Relaxed crystal structures

SrTa3O4 (I4/mcm), relaxed in r2SCAN:
{"group": "I4/mcm", "cell": {"a": 5.371, "c": 15.822}, "sites": [["Sr", "4b", 0, 0.5, 0.25], ["Ta", "4d", 0, 0.5, 0], ["Ta", "8f", 0, 0, 0.0876], ["O", "16l", 0.1648, 0.6648, 0.115]]}

SrTa3O4 (Cmmm), relaxed in r2SCAN:
{"group": "Cmmm", "cell": {"a": 4.075, "b": 53.327, "c": 4.062}, "sites": [["Ta", "2b", 0.5, 0, 0], ["Ta", "2d", 0, 0, 0.5], ["Ta", "4i", 0, 0.0376, 0], ["Ta", "4i", 0, 0.114, 0], ["Ta", "4i", 0, 0.1907, 0], ["Ta", "4j", 0, 0.2281, 0.5], ["Ta", "4i", 0, 0.2719, 0], ["Sr", "4j", 0, 0.4255, 0.5], ["Sr", "4j", 0, 0.3464, 0.5], ["O", "4i", 0, 0.4587, 0], ["O", "4j", 0, 0.0413, 0.5], ["O", "4i", 0, 0.0774, 0], ["O", "4i", 0, 0.386, 0], ["O", "4j", 0, 0.114, 0.5], ["O", "4i", 0, 0.1506, 0], ["O", "4i", 0, 0.313, 0], ["O", "4j", 0, 0.1867, 0.5]]}

SrTa3O4 (Amm2), relaxed in r2SCAN:
{"group": "Amm2", "cell": {"a": 4.013, "b": 4.011, "c": 70.729}, "sites": [["Ta", "2a", 0, 0, 0], ["Ta", "2a", 0, 0, 0.0583], ["Ta", "2a", 0, 0, 0.1162], ["Ta", "2a", 0, 0, 0.17], ["Ta", "2a", 0, 0, 0.2273], ["Ta", "2a", 0, 0, 0.2846], ["Ta", "2a", 0, 0, 0.3431], ["Ta", "2b", 0.5, 0, 0.3716], ["Ta", "2a", 0, 0, 0.8716], ["Ta", "2a", 0, 0, 0.4052], ["Ta", "2b", 0.5, 0, 0.9053], ["Ta", "2b", 0.5, 0, 0.4377], ["Ta", "2a", 0, 0, 0.9378], ["Ta", "2a", 0, 0, 0.4714], ["Ta", "2b", 0.5, 0, 0.9714], ["Sr", "2b", 0.5, 0, 0.528], ["Sr", "2b", 0.5, 0, 0.5887], ["Sr", "2b", 0.5, 0, 0.6965], ["Sr", "2b", 0.5, 0, 0.7558], ["Sr", "2b", 0.5, 0, 0.8155], ["O", "2a", 0, 0, 0.0306], ["O", "2a", 0, 0, 0.0861], ["O", "2a", 0, 0, 0.1427], ["O", "2a", 0, 0, 0.1993], ["O", "2a", 0, 0, 0.256], ["O", "2a", 0, 0, 0.3123], ["O", "2b", 0.5, 0, 0.0028], ["O", "2b", 0.5, 0, 0.0583], ["O", "2b", 0.5, 0, 0.1125], ["O", "2b", 0.5, 0, 0.1727], ["O", "2b", 0.5, 0, 0.2279], ["O", "2b", 0.5, 0, 0.2839], ["O", "2b", 0.5, 0, 0.3401], ["O", "2a", 0, 0, 0.5028], ["O", "2a", 0, 0, 0.5583], ["O", "2a", 0, 0, 0.6125], ["O", "2a", 0, 0, 0.6729], ["O", "2a", 0, 0, 0.7279], ["O", "2a", 0, 0, 0.7838], ["O", "2a", 0, 0, 0.8401]]}

SrTa3O4 (C2/m), relaxed in r2SCAN:
{"group": "C2/m", "cell": {"a": 82.116, "b": 3.998, "c": 5.791, "beta": 90.47}, "sites": [["Sr", "4i", 0.5176, 0, 0.752], ["Sr", "4i", 0.5701, 0, 0.2586], ["Sr", "4i", 0.0947, 0, 0.7617], ["Sr", "4i", 0.1472, 0, 0.2656], ["Ta", "4i", 0.0182, 0, 0.2521], ["Ta", "4i", 0.0527, 0, 0.7563], ["Ta", "4i", 0.6121, 0, 0.263], ["Ta", "4i", 0.646, 0, 0.7663], ["Ta", "4i", 0.684, 0, 0.2695], ["Ta", "4i", 0.6848, 0, 0.7695], ["Ta", "4i", 0.2024, 0, 1.002], ["Ta", "4i", 0.203, 0, 0.5124], ["Ta", "4i", 0.721, 0, 0.2045], ["Ta", "4i", 0.7223, 0, 0.7055], ["Ta", "4i", 0.2408, 0, 0.9028], ["Ta", "4i", 0.2405, 0, 0.4014], ["O", "2a", 0, 0, 0], ["O", "2c", 0, 0, 0.5], ["O", "4i", 0.5156, 0, 0.2518], ["O", "4i", 0.0328, 0, -0.0027], ["O", "4i", 0.0328, 0, 0.5102], ["O", "4i", 0.5493, 0, 0.7557], ["O", "4i", 0.0681, 0, 0.9946], ["O", "4i", 0.0681, 0, 0.5219], ["O", "4i", 0.5967, 0, 0.0245], ["O", "4i", 0.5968, 0, 0.499], ["O", "4i", 0.1154, 0, 0.2628], ["O", "4i", 0.6322, 0, 0.0283], ["O", "4i", 0.6323, 0, 0.4991], ["O", "4i", 0.1469, 0, 0.766], ["O", "4i", 0.6652, 0, 0.0051], ["O", "4i", 0.6653, 0, 0.5318], ["O", "4i", 0.1824, 0, 0.2595]]}

SrTa3O4 (P21/m), relaxed in r2SCAN:
{"group": "P2_1/m", "cell": {"a": 52.748, "b": 3.93, "c": 5.845, "beta": 89.54}, "sites": [["Sr", "2e", 0.019, 0.75, 0.7469], ["Sr", "2e", 0.1017, 0.75, 0.2479], ["Sr", "2e", 0.1557, 0.75, 0.7443], ["Sr", "2e", 0.2387, 0.75, 0.223], ["Sr", "2e", 0.2763, 0.25, 0.7182], ["Ta", "2e", 0.0465, 0.25, 0.2501], ["Ta", "2e", 0.1001, 0.25, 0.751], ["Ta", "2e", 0.1574, 0.25, 0.2468], ["Ta", "2e", 0.2109, 0.25, 0.7349], ["Ta", "2e", 0.304, 0.75, 0.2317], ["Ta", "2e", 0.3589, 0.75, 0.7393], ["Ta", "2e", 0.3675, 0.75, 0.2626], ["Ta", "2e", 0.3954, 0.25, 0.016], ["Ta", "2e", 0.3937, 0.25, 0.5128], ["Ta", "2e", 0.4232, 0.75, 0.7484], ["Ta", "2e", 0.4265, 0.75, 0.2471], ["Ta", "2e", 0.4551, 0.25, 0.4601], ["Ta", "2e", 0.4558, 0.25, 0.9534], ["Ta", "2e", 0.4856, 0.75, 0.1559], ["Ta", "2e", 0.4844, 0.75, 0.6552], ["O", "2e", 0.0229, 0.25, 1.0157], ["O", "2e", 0.0222, 0.25, 0.4839], ["O", "2e", 0.0524, 0.75, 0.2564], ["O", "2e", 0.0783, 0.25, 0.0196], ["O", "2e", 0.0767, 0.25, 0.509], ["O", "2e", 0.1046, 0.75, 0.7644], ["O", "2e", 0.1294, 0.25, 1.0085], ["O", "2e", 0.1281, 0.25, 0.5086], ["O", "2e", 0.1529, 0.75, 0.2604], ["O", "2e", 0.181, 0.25, 0.0034], ["O", "2e", 0.1789, 0.25, 0.5144], ["O", "2e", 0.2051, 0.75, 0.7468], ["O", "2e", 0.2359, 0.25, 0.9606], ["O", "2e", 0.2338, 0.25, 0.4923], ["O", "2e", 0.2821, 0.75, -0.0142], ["O", "2e", 0.2789, 0.75, 0.461], ["O", "2e", 0.3079, 0.25, 0.2486], ["O", "2e", 0.3383, 0.75, 0.0318], ["O", "2e", 0.3356, 0.75, 0.4909], ["O", "2e", 0.3642, 0.25, 0.7836]]}

SrTa3O4 (C2/m), relaxed in r2SCAN:
{"group": "C2/m", "cell": {"a": 98.717, "b": 4.06, "c": 5.768, "beta": 91.76}, "sites": [["Sr", "4i", 0.5148, 0, 0.7577], ["Sr", "4i", 0.5579, 0, 0.2826], ["Sr", "4i", 0.0786, 0, 0.7954], ["Sr", "4i", 0.1213, 0, 0.306], ["Sr", "4i", 0.1521, 0, 0.8138], ["Ta", "4i", 0.015, 0, 0.2579], ["Ta", "4i", 0.0438, 0, 0.7738], ["Ta", "4i", 0.5927, 0, 0.2959], ["Ta", "4i", 0.6216, 0, 0.8051], ["Ta", "4i", 0.6506, 0, 0.3185], ["Ta", "4i", 0.6812, 0, 0.8342], ["Ta", "4i", 0.6816, 0, 0.3348], ["Ta", "4i", 0.1967, 0, 0.0794], ["Ta", "4i", 0.1967, 0, 0.5808], ["Ta", "4i", 0.7116, 0, 0.772], ["Ta", "4i", 0.7116, 0, 0.2721], ["Ta", "4i", 0.227, 0, 0.4577], ["Ta", "4i", 0.227, 0, 0.9573], ["Ta", "4i", 0.7422, 0, 0.1517], ["Ta", "4i", 0.7423, 0, 0.6514], ["O", "2a", 0, 0, 0], ["O", "2c", 0, 0, 0.5], ["O", "4i", 0.5131, 0, 0.2569], ["O", "4i", 0.0272, 0, 1.0066], ["O", "4i", 0.0272, 0, 0.5207], ["O", "4i", 0.5412, 0, 0.7712], ["O", "4i", 0.0564, 0, 1.0195], ["O", "4i", 0.0566, 0, 0.5444], ["O", "4i", 0.5798, 0, 0.0539], ["O", "4i", 0.5804, 0, 0.5307], ["O", "4i", 0.0952, 0, 0.2895], ["O", "4i", 0.6092, 0, 0.0507], ["O", "4i", 0.6099, 0, 0.5303], ["O", "4i", 0.1234, 0, 0.7993], ["O", "4i", 0.6367, 0, 0.0603], ["O", "4i", 0.6372, 0, 0.571], ["O", "4i", 0.1493, 0, 0.3218], ["O", "4i", 0.6645, 0, 0.0756], ["O", "4i", 0.6647, 0, 0.5767], ["O", "4i", 0.1791, 0, 0.8222], ["O", "4i", 0.18, 0, 0.3212]]}

SrTa3O4 (P4mm), relaxed in r2SCAN:
{"group": "P4mm", "cell": {"a": 4.11, "c": 45.124}, "sites": [["Sr", "1b", 0.5, 0.5, 0.0873], ["Sr", "1b", 0.5, 0.5, 0.1783], ["Sr", "1b", 0.5, 0.5, 0.2695], ["Sr", "1b", 0.5, 0.5, 0.6414], ["Sr", "1b", 0.5, 0.5, 0.7324], ["Sr", "1b", 0.5, 0.5, 0.8219], ["Sr", "1b", 0.5, 0.5, 0.9124], ["Ta", "2c", 0.5, 0, -0.0001], ["Ta", "1a", 0, 0, 0.0436], ["Ta", "1a", 0, 0, 0.1334], ["Ta", "1a", 0, 0, 0.2223], ["Ta", "1a", 0, 0, 0.3123], ["Ta", "2c", 0.5, 0, 0.3561], ["Ta", "1a", 0, 0, 0.4032], ["Ta", "1b", 0.5, 0.5, 0.406], ["Ta", "2c", 0.5, 0, 0.4554], ["Ta", "1a", 0, 0, 0.5077], ["Ta", "1b", 0.5, 0.5, 0.5048], ["Ta", "2c", 0.5, 0, 0.5547], ["Ta", "1a", 0, 0, 0.5985], ["Ta", "1a", 0, 0, 0.6888], ["Ta", "1a", 0, 0, 0.7775], ["Ta", "1a", 0, 0, 0.8661], ["Ta", "1a", 0, 0, 0.9562], ["O", "1b", 0.5, 0.5, 0], ["O", "2c", 0.5, 0, 0.0477], ["O", "1a", 0, 0, 0.0902], ["O", "2c", 0.5, 0, 0.1342], ["O", "1a", 0, 0, 0.1777], ["O", "2c", 0.5, 0, 0.2208], ["O", "1a", 0, 0, 0.265], ["O", "2c", 0.5, 0, 0.3071], ["O", "1b", 0.5, 0.5, 0.3528], ["O", "1b", 0.5, 0.5, 0.5581], ["O", "2c", 0.5, 0, 0.6037], ["O", "1a", 0, 0, 0.6459], ["O", "2c", 0.5, 0, 0.6901], ["O", "1a", 0, 0, 0.7331], ["O", "2c", 0.5, 0, 0.7776], ["O", "1a", 0, 0, 0.822], ["O", "2c", 0.5, 0, 0.8654], ["O", "1a", 0, 0, 0.9095], ["O", "2c", 0.5, 0, 0.952]]}

SrTa2O4 (Pbcm), no spin, relaxed in r2SCAN:
{"group": "Pbcm", "cell": {"a": 5.065, "b": 12.599, "c": 5.848}, "sites": [["Sr", "4d", 0.8004, 0.9962, 0.25], ["Ta", "4d", 0.8432, 0.2526, 0.25], ["Ta", "4c", 0.3456, 0.25, 0], ["O", "4d", 0.5113, 0.1488, 0.25], ["O", "4d", 0.5134, 0.3541, 0.25], ["O", "8e", 0.0093, 0.1443, 0.0046]]}

SrTa3O4 (Pbcm), relaxed in r2SCAN:
{"group": "Pbcm", "cell": {"a": 5.102, "b": 30.008, "c": 5.889}, "sites": [["Sr", "4d", 0.8126, 0.1436, 0.25], ["Sr", "4d", 0.7885, 0.853, 0.25], ["Ta", "4d", 0.8558, 0.2511, 0.25], ["Ta", "4c", 0.3584, 0.25, 0], ["Ta", "4d", 0.1683, 0.0421, 0.25], ["Ta", "4d", 0.8417, 0.9606, 0.25], ["Ta", "8e", 0.6641, 0.0409, -0.0003], ["O", "4d", 0.5243, 0.2078, 0.25], ["O", "4d", 0.526, 0.2936, 0.25], ["O", "8e", 0.022, 0.2058, 0.0047], ["O", "4d", 0.4951, 0.0843, 0.25], ["O", "4d", 0.5049, 0.9182, 0.25], ["O", "8e", 1.0008, 0.0854, -0.0047]]}

SrTa3O4 (Ama2), relaxed in r2SCAN:
{"group": "Ama2", "cell": {"a": 5.934, "b": 29.961, "c": 5.059}, "sites": [["Sr", "4b", 0.25, 0.1036, 0], ["Sr", "4b", 0.25, 0.393, 0.1041], ["Ta", "4a", 0, 0, 0.1484], ["Ta", "4b", 0.25, 0.0011, 0.6457], ["Ta", "4b", 0.25, 0.211, 0.9583], ["Ta", "4b", 0.25, 0.2903, 0.4633], ["Ta", "8c", 0.0016, 0.2098, 0.4606], ["O", "4b", 0.25, 0.0434, 0.3152], ["O", "4b", 0.25, 0.1674, 0.292], ["O", "4b", 0.25, 0.3337, 0.7872], ["O", "4b", 0.25, 0.4579, 0.8141], ["O", "8c", 0.0031, 0.165, 0.7941], ["O", "8c", 0.0045, 0.4559, 0.3119]]}
